Relaxed structures from a DFT study of interstitial Au in GaN (P63mc)

They can include metastable forms and reference structures, such as a clean host or a free molecule. Learned potentials proposed many of the starting structures, and made any amorphous part.

A periodic cell (AuGa78N78, net moment 1 μB), relaxed in HSE06:
157
Lattice="11.1438 -2.7574 5.1846 -1.592 -8.2721 10.3692 6.3679 -5.5148 -10.3692" pbc="T T T"
N 7.966 -6.497 -8.469
Ga 6.365 -7.352 -7.777
N 9.59 -7.418 -5.817
N 12.752 -7.366 -5.824
N 6.359 -7.349 -5.82
N 4.535 -4.708 -5.84
Ga 6.362 -9.189 -5.184
Ga 4.738 -6.484 -5.17
Ga 7.992 -6.501 -5.182
Ga 11.159 -6.45 -5.199
Ga 5.409 -3.498 -4.65
N 6.366 -9.186 -3.233
N 9.558 -9.198 -3.233
N 12.738 -9.198 -3.233
N 15.925 -9.185 -3.228
N 4.757 -6.452 -3.211
N 7.951 -6.443 -3.236
N 11.133 -6.432 -3.243
N 3.156 -3.701 -3.219
N 6.279 -3.723 -2.975
Ga 4.782 -10.113 -2.597
Ga 7.963 -10.104 -2.608
Ga 11.147 -10.115 -2.596
Ga 14.332 -10.103 -2.584
Ga 6.362 -7.353 -2.59
Ga 9.547 -7.359 -2.602
Ga 12.719 -7.36 -2.615
Ga 15.923 -7.343 -2.586
Ga 7.955 -4.611 -2.6
Ga 4.679 -4.688 -2.418
N 7.973 -10.106 -0.664
N 12.616 -7.381 -0.662
N 6.381 -12.873 -0.643
N 4.797 -10.104 -0.644
N 11.134 -10.123 -0.644
N 14.296 -10.147 -0.633
N 3.186 -7.351 -0.642
N 9.513 -7.358 -0.65
N 6.358 -7.341 -0.642
N 7.957 -4.597 -0.636
N 11.121 -4.596 -0.635
N 3.195 -1.854 -0.643
N 4.739 -4.625 -0.524
Ga 11.144 -11.954 0
Ga 14.316 -11.969 0.002
Ga 4.783 -11.949 -0.024
Ga 7.979 -11.937 -0.034
Ga 6.397 -9.182 -0.032
Ga 9.554 -9.191 -0.009
Ga 12.716 -9.21 -0.003
Ga 7.944 -6.428 0.003
Ga 11.074 -6.433 -0.001
Ga 14.125 -6.431 -0.03
Ga 3.159 -3.672 0.046
Ga 6.364 -3.682 0.004
Ga 9.536 -3.671 -0.002
Ga 1.598 -0.938 -0.038
Ga 4.768 -6.472 0.052
N 4.785 -11.951 1.925
N 8.008 -11.933 1.905
N 11.16 -11.949 1.947
N 3.144 -9.172 1.907
N 6.416 -9.168 1.906
N 9.571 -9.182 1.944
N 11.131 -6.432 1.949
N 9.552 -3.671 1.948
N 9.548 -14.711 1.963
N 14.329 -11.962 1.954
N 12.733 -9.194 1.951
N 4.775 -6.46 1.99
N 1.59 -6.43 1.963
N 7.965 -6.424 1.954
N 3.181 -3.69 1.981
N 6.367 -3.684 1.96
Ga 6.454 -12.941 2.462
Ga 4.774 -10.024 2.464
Ga 9.575 -12.87 2.587
Ga 12.739 -12.879 2.587
Ga 7.986 -10.105 2.576
Ga 11.148 -10.115 2.59
Ga 14.31 -10.132 2.593
Ga 3.17 -7.358 2.62
Ga 12.7 -7.365 2.607
Ga 6.387 -7.35 2.606
Ga 9.547 -7.349 2.596
Ga 1.585 -4.597 2.608
Ga 4.78 -4.609 2.599
Ga 7.965 -4.589 2.595
Ga 11.136 -4.595 2.584
Ga 3.19 -1.854 2.61
Ga 6.368 -1.847 2.594
N 6.814 -13.129 4.381
N 4.811 -9.652 4.374
N 14.338 -15.619 4.537
N 9.694 -12.887 4.533
N 12.774 -12.881 4.532
Au 5.746 -11.458 4.519
N 8.045 -10.078 4.541
N 11.18 -10.105 4.544
N 9.573 -7.331 4.548
N 4.791 -4.613 4.549
N 7.987 -4.562 4.546
N 11.144 -4.594 4.532
N 12.732 -7.351 4.558
N 3.148 -7.327 4.566
N 6.432 -7.252 4.551
N 1.582 -4.59 4.557
Ga 12.744 -14.712 5.18
Ga 8.163 -11.976 5.21
Ga 11.22 -11.941 5.185
Ga 14.336 -11.947 5.153
Ga 3.142 -9.183 5.2
Ga 9.61 -9.163 5.188
Ga 12.752 -9.186 5.198
Ga 6.46 -9.045 5.212
Ga 1.572 -6.421 5.192
Ga 4.776 -6.443 5.181
Ga 8.006 -6.378 5.197
Ga 11.151 -6.42 5.193
Ga 3.202 -3.711 5.185
Ga 6.377 -3.685 5.181
Ga 9.569 -3.657 5.187
N 12.727 -14.707 7.134
N 7.967 -11.954 7.143
N 11.136 -11.939 7.134
N 9.556 -9.185 7.141
N 1.585 -6.428 7.142
N 4.78 -6.437 7.137
N 7.968 -6.427 7.148
N 11.142 -6.434 7.146
N 3.175 -9.171 7.169
N 6.367 -9.185 7.151
Ga 9.559 -12.875 7.786
Ga 12.722 -12.867 7.76
Ga 1.59 -10.119 7.777
Ga 4.768 -10.083 7.833
Ga 7.964 -10.11 7.773
Ga 11.143 -10.107 7.782
Ga 0.001 -7.355 7.773
Ga 9.553 -7.35 7.784
Ga 3.182 -7.337 7.78
Ga 6.372 -7.34 7.789
N 12.667 -12.857 9.707
N 7.953 -10.108 9.727
N 11.126 -10.099 9.733
N 3.192 -7.357 9.728
N 6.362 -7.365 9.735
N 9.547 -7.352 9.736
N 4.773 -10.103 9.771
Ga 11.107 -11.929 10.367
Ga 3.176 -9.188 10.381
Ga 6.367 -9.194 10.381
Ga 9.541 -9.187 10.37
N 11.142 -11.953 12.322
N 6.368 -9.199 12.328
N 9.552 -9.193 12.323
Ga 7.961 -10.111 12.959

A periodic cell (AuGa78N78, charge +1), relaxed in HSE06:
157
Lattice="11.1438 -2.7574 5.1846 -1.592 -8.2721 10.3692 6.3679 -5.5148 -10.3692" pbc="T T T"
N 7.954 -6.436 -8.411
Ga 6.368 -7.354 -7.776
N 6.381 -7.376 -5.823
N 9.542 -7.371 -5.836
N 12.747 -7.37 -5.833
N 4.817 -4.65 -5.819
Ga 6.369 -9.203 -5.185
Ga 4.796 -6.47 -5.184
Ga 11.142 -6.481 -5.245
Ga 7.962 -6.445 -5.193
N 11.128 -6.525 -3.3
N 6.37 -9.208 -3.232
N 9.541 -9.219 -3.231
N 12.726 -9.196 -3.226
N 15.908 -9.194 -3.207
N 4.791 -6.456 -3.234
N 7.963 -6.442 -3.235
N 3.222 -3.698 -3.191
N 6.355 -3.679 -3.229
Ga 4.772 -10.106 -2.596
Ga 7.956 -10.134 -2.594
Ga 11.138 -10.119 -2.589
Ga 14.314 -10.102 -2.578
Ga 6.375 -7.373 -2.595
Ga 9.528 -7.397 -2.594
Ga 12.74 -7.363 -2.602
Ga 15.923 -7.364 -2.581
Ga 4.795 -4.634 -2.575
Ga 7.92 -4.605 -2.597
N 10.903 -4.649 -0.857
N 3.201 -7.347 -0.662
N 4.775 -10.109 -0.648
N 7.967 -10.113 -0.637
N 11.144 -10.108 -0.635
N 14.314 -10.094 -0.626
N 6.374 -7.362 -0.645
N 9.557 -7.354 -0.643
N 12.74 -7.336 -0.644
N 4.768 -4.61 -0.623
N 7.906 -4.6 -0.647
N 6.366 -12.821 -0.547
N 3.239 -1.862 -0.454
Ga 4.761 -11.932 0.029
Ga 7.97 -11.937 0.038
Ga 11.139 -11.941 0.009
Ga 14.3 -11.924 0.01
Ga 3.2 -9.176 -0.028
Ga 6.371 -9.196 -0.011
Ga 9.554 -9.188 -0.003
Ga 12.723 -9.179 0.003
Ga 14.384 -6.517 -0.002
Ga 4.792 -6.445 0.004
Ga 7.957 -6.437 -0.009
Ga 11.147 -6.407 -0.024
Ga 6.342 -3.68 0.015
Ga 9.466 -3.673 -0.002
Ga 1.579 -0.912 -0.007
Ga 3.189 -3.717 0.065
N 3.21 -9.175 1.915
N 6.372 -9.186 1.94
N 1.667 -6.38 1.885
N 7.96 -6.428 1.944
N 11.147 -6.404 1.931
N 9.549 -3.681 1.944
N 9.573 -14.689 2.011
N 4.761 -11.94 1.973
N 7.969 -11.946 1.987
N 11.146 -11.94 1.971
N 14.318 -11.947 1.963
N 9.561 -9.182 1.953
N 12.735 -9.174 1.96
N 4.787 -6.436 1.957
N 3.197 -3.683 1.996
N 6.364 -3.678 1.961
Ga 6.358 -12.873 2.579
Ga 9.56 -12.853 2.619
Ga 12.733 -12.864 2.603
Ga 4.794 -10.105 2.593
Ga 7.96 -10.097 2.571
Ga 11.148 -10.1 2.591
Ga 14.333 -10.104 2.576
Ga 3.202 -7.354 2.586
Ga 6.377 -7.353 2.589
Ga 9.557 -7.336 2.568
Ga 12.737 -7.328 2.587
Ga 1.608 -4.569 2.619
Ga 4.786 -4.604 2.613
Ga 7.953 -4.596 2.595
Ga 3.181 -1.832 2.583
Ga 6.386 -1.847 2.595
Ga 11.09 -4.611 2.687
N 1.849 -10.257 4.391
N 14.337 -15.628 4.543
N 6.361 -12.885 4.529
N 4.846 -10.121 4.545
N 7.965 -10.098 4.513
N 3.181 -7.369 4.543
N 6.368 -7.347 4.545
N 9.549 -7.329 4.52
N 12.732 -7.324 4.539
N 7.953 -4.588 4.546
N 9.552 -12.867 4.59
N 12.723 -12.86 4.577
N 11.15 -10.099 4.57
N 1.594 -4.616 4.561
N 4.776 -4.603 4.56
N 11.101 -4.612 4.632
Ga 7.921 -11.929 5.121
Ga 9.527 -9.158 5.119
Ga 12.775 -9.163 5.124
Ga 12.739 -14.725 5.162
Ga 4.787 -11.96 5.184
Ga 11.135 -11.936 5.177
Ga 3.288 -9.201 5.186
Ga 6.398 -9.178 5.184
Ga 1.579 -6.462 5.179
Ga 4.774 -6.435 5.191
Ga 7.956 -6.421 5.18
Ga 11.134 -6.441 5.214
Ga 3.18 -3.69 5.187
Ga 6.365 -3.686 5.192
Ga 9.531 -3.673 5.218
N 12.733 -14.733 7.104
N 7.876 -11.917 7.062
N 6.374 -9.179 7.138
N 9.49 -9.129 7.061
N 1.577 -6.462 7.135
N 4.762 -6.442 7.144
N 7.939 -6.413 7.134
N 3.223 -9.214 7.185
N 11.142 -6.449 7.162
N 11.094 -11.917 7.265
Ga 9.342 -13 7.552
Ga 11.157 -9.859 7.559
Ga 12.808 -12.906 7.683
N -0.006 -9.19 7.693
Ga 4.814 -10.12 7.8
Ga 7.951 -10.097 7.754
Ga 3.179 -7.366 7.795
Ga 6.358 -7.344 7.781
Ga 9.519 -7.311 7.783
Ga -0.01 -7.303 7.878
Ga 1.735 -10.192 8.041
Ga 10.681 -11.682 9.247
N 11.076 -9.876 9.518
N 7.962 -10.109 9.715
N 6.358 -7.347 9.736
N 9.517 -7.305 9.733
N 4.787 -10.111 9.756
N 3.182 -7.353 9.753
Ga 3.229 -9.169 10.444
Ga 6.371 -9.18 10.376
Ga 9.509 -9.122 10.371
Au 11.824 -12.339 11.082
N 6.381 -9.187 12.331
N 9.559 -9.191 12.315
Ga 7.972 -10.115 12.961

A periodic cell (AuGa78N78, net moment 1 μB), relaxed in HSE06:
157
Lattice="11.1438 -2.7574 5.1846 -1.592 -8.2721 10.3692 6.3679 -5.5148 -10.3692" pbc="T T T"
N 7.955 -6.435 -8.412
Ga 6.369 -7.354 -7.777
N 6.382 -7.377 -5.824
N 9.543 -7.371 -5.837
N 12.747 -7.37 -5.834
N 4.82 -4.656 -5.82
Ga 6.37 -9.204 -5.185
Ga 4.797 -6.473 -5.184
Ga 11.143 -6.478 -5.245
Ga 7.963 -6.445 -5.193
N 11.128 -6.526 -3.3
N 6.37 -9.207 -3.232
N 9.542 -9.219 -3.232
N 12.727 -9.195 -3.226
N 15.91 -9.194 -3.208
N 4.791 -6.455 -3.234
N 7.963 -6.442 -3.235
N 3.222 -3.697 -3.192
N 6.355 -3.679 -3.231
Ga 4.772 -10.106 -2.595
Ga 7.956 -10.134 -2.595
Ga 11.139 -10.119 -2.59
Ga 14.315 -10.101 -2.58
Ga 6.375 -7.373 -2.595
Ga 9.529 -7.398 -2.594
Ga 12.74 -7.362 -2.602
Ga 15.923 -7.363 -2.582
Ga 4.794 -4.633 -2.575
Ga 7.921 -4.605 -2.598
N 10.892 -4.655 -0.853
N 3.201 -7.347 -0.663
N 4.775 -10.109 -0.647
N 7.966 -10.115 -0.638
N 11.143 -10.108 -0.636
N 14.314 -10.094 -0.628
N 6.374 -7.363 -0.645
N 9.555 -7.357 -0.644
N 12.741 -7.335 -0.645
N 4.767 -4.61 -0.623
N 7.901 -4.601 -0.647
N 6.365 -12.822 -0.549
N 3.237 -1.862 -0.457
Ga 4.761 -11.932 0.029
Ga 7.97 -11.938 0.036
Ga 11.139 -11.941 0.007
Ga 14.299 -11.922 0.009
Ga 3.198 -9.177 -0.027
Ga 6.371 -9.197 -0.011
Ga 9.553 -9.189 -0.004
Ga 12.724 -9.179 0.002
Ga 14.388 -6.521 -0.003
Ga 4.791 -6.446 0.004
Ga 7.958 -6.438 -0.009
Ga 11.145 -6.409 -0.023
Ga 6.339 -3.679 0.014
Ga 9.461 -3.674 0
Ga 1.578 -0.912 -0.008
Ga 3.188 -3.716 0.064
N 3.21 -9.175 1.916
N 6.373 -9.186 1.939
N 1.67 -6.378 1.885
N 7.961 -6.427 1.944
N 11.148 -6.404 1.932
N 9.548 -3.68 1.946
N 9.573 -14.689 2.008
N 4.762 -11.94 1.973
N 7.969 -11.945 1.984
N 11.147 -11.939 1.968
N 14.319 -11.947 1.961
N 9.561 -9.181 1.951
N 12.736 -9.174 1.958
N 4.788 -6.435 1.957
N 3.198 -3.681 1.995
N 6.364 -3.678 1.961
Ga 6.36 -12.873 2.579
Ga 9.561 -12.852 2.617
Ga 12.733 -12.864 2.601
Ga 4.794 -10.105 2.593
Ga 7.962 -10.097 2.57
Ga 11.149 -10.1 2.589
Ga 14.333 -10.105 2.576
Ga 3.203 -7.355 2.586
Ga 6.378 -7.353 2.589
Ga 9.557 -7.336 2.567
Ga 12.738 -7.329 2.586
Ga 1.609 -4.569 2.618
Ga 4.786 -4.604 2.612
Ga 7.953 -4.596 2.596
Ga 3.181 -1.831 2.582
Ga 6.386 -1.846 2.595
Ga 11.09 -4.611 2.686
N 1.865 -10.266 4.394
N 14.336 -15.629 4.544
N 6.362 -12.887 4.527
N 4.851 -10.123 4.545
N 7.967 -10.099 4.512
N 3.182 -7.37 4.544
N 6.369 -7.347 4.545
N 9.549 -7.329 4.519
N 12.732 -7.325 4.539
N 7.953 -4.589 4.546
N 9.552 -12.867 4.586
N 12.725 -12.861 4.573
N 11.151 -10.099 4.567
N 1.596 -4.613 4.56
N 4.776 -4.604 4.559
N 11.101 -4.612 4.63
Ga 7.923 -11.93 5.12
Ga 9.53 -9.159 5.118
Ga 12.775 -9.164 5.124
Ga 12.739 -14.723 5.163
Ga 4.788 -11.961 5.183
Ga 11.137 -11.936 5.18
Ga 3.292 -9.203 5.186
Ga 6.401 -9.179 5.184
Ga 1.58 -6.46 5.179
Ga 4.774 -6.436 5.191
Ga 7.956 -6.421 5.179
Ga 11.134 -6.442 5.213
Ga 3.181 -3.688 5.186
Ga 6.365 -3.686 5.191
Ga 9.531 -3.673 5.217
N 12.734 -14.733 7.105
N 7.876 -11.918 7.061
N 6.376 -9.18 7.138
N 9.492 -9.127 7.059
N 1.578 -6.462 7.135
N 4.764 -6.441 7.143
N 7.94 -6.412 7.133
N 3.225 -9.214 7.184
N 11.144 -6.448 7.161
N 11.095 -11.917 7.266
Ga 9.345 -12.999 7.553
Ga 11.159 -9.861 7.559
Ga 12.805 -12.904 7.689
N -0.006 -9.19 7.688
Ga 4.814 -10.121 7.799
Ga 7.954 -10.099 7.754
Ga 3.18 -7.366 7.793
Ga 6.36 -7.345 7.779
Ga 9.52 -7.311 7.782
Ga -0.01 -7.303 7.876
Ga 1.734 -10.19 8.035
Ga 10.656 -11.667 9.252
N 11.075 -9.864 9.521
N 7.961 -10.109 9.716
N 6.357 -7.347 9.734
N 9.515 -7.302 9.731
N 4.786 -10.112 9.754
N 3.181 -7.353 9.751
Ga 3.228 -9.169 10.441
Ga 6.37 -9.181 10.374
Ga 9.507 -9.118 10.373
Au 11.82 -12.341 11.07
N 6.38 -9.187 12.329
N 9.558 -9.19 12.317
Ga 7.97 -10.114 12.962

A periodic cell (AuGa78N78, charge +1), relaxed in HSE06:
157
Lattice="11.1438 -2.7574 5.1846 -1.592 -8.2721 10.3692 6.3679 -5.5148 -10.3692" pbc="T T T"
N 7.963 -6.492 -8.464
Ga 6.363 -7.356 -7.785
N 9.586 -7.403 -5.819
N 12.754 -7.36 -5.822
N 6.351 -7.348 -5.822
N 4.524 -4.731 -5.845
Ga 6.358 -9.196 -5.183
Ga 4.695 -6.569 -5.184
Ga 7.996 -6.506 -5.183
Ga 11.164 -6.451 -5.194
Ga 5.726 -4.03 -4.696
N 6.363 -9.183 -3.232
N 9.552 -9.194 -3.235
N 12.732 -9.195 -3.234
N 15.92 -9.186 -3.227
N 4.757 -6.434 -3.225
N 7.947 -6.435 -3.236
N 11.135 -6.431 -3.239
N 3.169 -3.689 -3.223
N 6.262 -3.734 -2.983
Ga 4.779 -10.112 -2.595
Ga 7.96 -10.105 -2.605
Ga 11.139 -10.114 -2.599
Ga 14.32 -10.11 -2.601
Ga 6.36 -7.352 -2.587
Ga 9.549 -7.359 -2.6
Ga 12.721 -7.359 -2.609
Ga 15.924 -7.344 -2.62
Ga 7.982 -4.618 -2.567
Ga 4.635 -4.675 -2.39
N 7.968 -10.105 -0.661
N 9.52 -7.353 -0.65
N 12.645 -7.374 -0.653
N 6.377 -12.87 -0.64
N 14.267 -10.17 -0.648
N 4.793 -10.099 -0.641
N 11.127 -10.123 -0.648
N 3.183 -7.345 -0.646
N 6.358 -7.337 -0.642
N 7.959 -4.592 -0.628
N 11.137 -4.595 -0.631
N 3.193 -1.852 -0.642
N 4.737 -4.619 -0.514
Ga 11.137 -11.955 -0.005
Ga 14.304 -11.992 0.002
Ga 4.785 -11.942 -0.02
Ga 7.979 -11.94 -0.037
Ga 6.392 -9.179 -0.03
Ga 9.55 -9.189 -0.012
Ga 12.702 -9.208 -0.003
Ga 7.948 -6.43 0.006
Ga 11.087 -6.433 0
Ga 14.156 -6.43 0.002
Ga 6.364 -3.679 0.015
Ga 1.595 -0.935 -0.037
Ga 4.767 -6.47 0.053
Ga 3.152 -3.666 0.053
N 4.787 -11.939 1.942
N 8.004 -11.934 1.907
N 11.158 -11.946 1.943
N 3.135 -9.158 1.908
N 6.405 -9.162 1.913
N 9.569 -9.178 1.941
N 12.732 -9.189 1.949
N 11.133 -6.428 1.948
N 9.55 -14.709 1.959
N 14.328 -11.958 1.952
N 4.773 -6.451 1.987
N 1.582 -6.421 1.955
N 7.966 -6.419 1.952
N 3.176 -3.684 1.984
N 6.368 -3.679 1.962
N 9.554 -3.668 1.951
Ga 6.45 -12.939 2.461
Ga 4.755 -10.002 2.466
Ga 9.576 -12.868 2.583
Ga 12.736 -12.878 2.584
Ga 7.986 -10.098 2.561
Ga 11.145 -10.114 2.588
Ga 14.303 -10.13 2.593
Ga 12.699 -7.358 2.601
Ga 3.163 -7.338 2.608
Ga 6.385 -7.338 2.598
Ga 9.547 -7.346 2.592
Ga 1.579 -4.591 2.606
Ga 4.777 -4.6 2.598
Ga 7.966 -4.584 2.595
Ga 11.137 -4.592 2.586
Ga 3.192 -1.85 2.606
Ga 6.369 -1.842 2.596
N 6.778 -13.101 4.398
N 4.775 -9.642 4.404
N 14.34 -15.613 4.543
N 9.692 -12.888 4.533
N 12.772 -12.877 4.53
Au 5.803 -11.358 4.511
N 8.012 -10.084 4.533
N 11.169 -10.106 4.543
N 9.567 -7.336 4.545
N 12.733 -7.346 4.55
N 6.424 -7.229 4.542
N 4.788 -4.594 4.546
N 7.986 -4.556 4.546
N 11.143 -4.593 4.534
N 1.579 -10.118 4.551
N 3.144 -7.294 4.554
N 1.578 -4.58 4.554
Ga 12.744 -14.706 5.179
Ga 8.177 -11.986 5.224
Ga 11.222 -11.941 5.189
Ga 14.332 -11.941 5.15
Ga 9.597 -9.166 5.184
Ga 12.744 -9.181 5.191
Ga 3.134 -9.121 5.189
Ga 6.446 -8.993 5.229
Ga 1.563 -6.407 5.192
Ga 4.772 -6.418 5.177
Ga 8.008 -6.371 5.191
Ga 11.148 -6.422 5.188
Ga 3.197 -3.702 5.183
Ga 6.376 -3.677 5.18
Ga 9.569 -3.655 5.182
N 12.73 -14.705 7.14
N 11.145 -11.944 7.144
N 3.174 -9.199 7.135
N 9.551 -9.189 7.135
N 1.585 -6.431 7.141
N 4.774 -6.439 7.132
N 7.964 -6.432 7.141
N 11.136 -6.433 7.141
N 7.968 -11.955 7.15
N 6.366 -9.182 7.153
Ga 9.568 -12.877 7.794
Ga 12.731 -12.868 7.773
Ga 1.585 -10.113 7.782
Ga 4.764 -10.076 7.806
Ga 7.965 -10.107 7.777
Ga 11.142 -10.106 7.779
Ga -0.002 -7.352 7.775
Ga 9.55 -7.353 7.78
Ga 3.181 -7.348 7.769
Ga 6.367 -7.334 7.792
N 4.769 -10.114 9.745
N 7.954 -10.11 9.727
N 11.133 -10.107 9.732
N 3.189 -7.365 9.716
N 6.351 -7.373 9.734
N 9.545 -7.357 9.733
Ga 7.957 -11.941 10.374
Ga 11.128 -11.937 10.373
Ga 3.178 -9.192 10.377
Ga 6.361 -9.203 10.375
Ga 9.543 -9.194 10.37
N 11.144 -11.951 12.324
N 6.367 -9.198 12.322
N 9.552 -9.19 12.323
Ga 7.96 -10.107 12.961
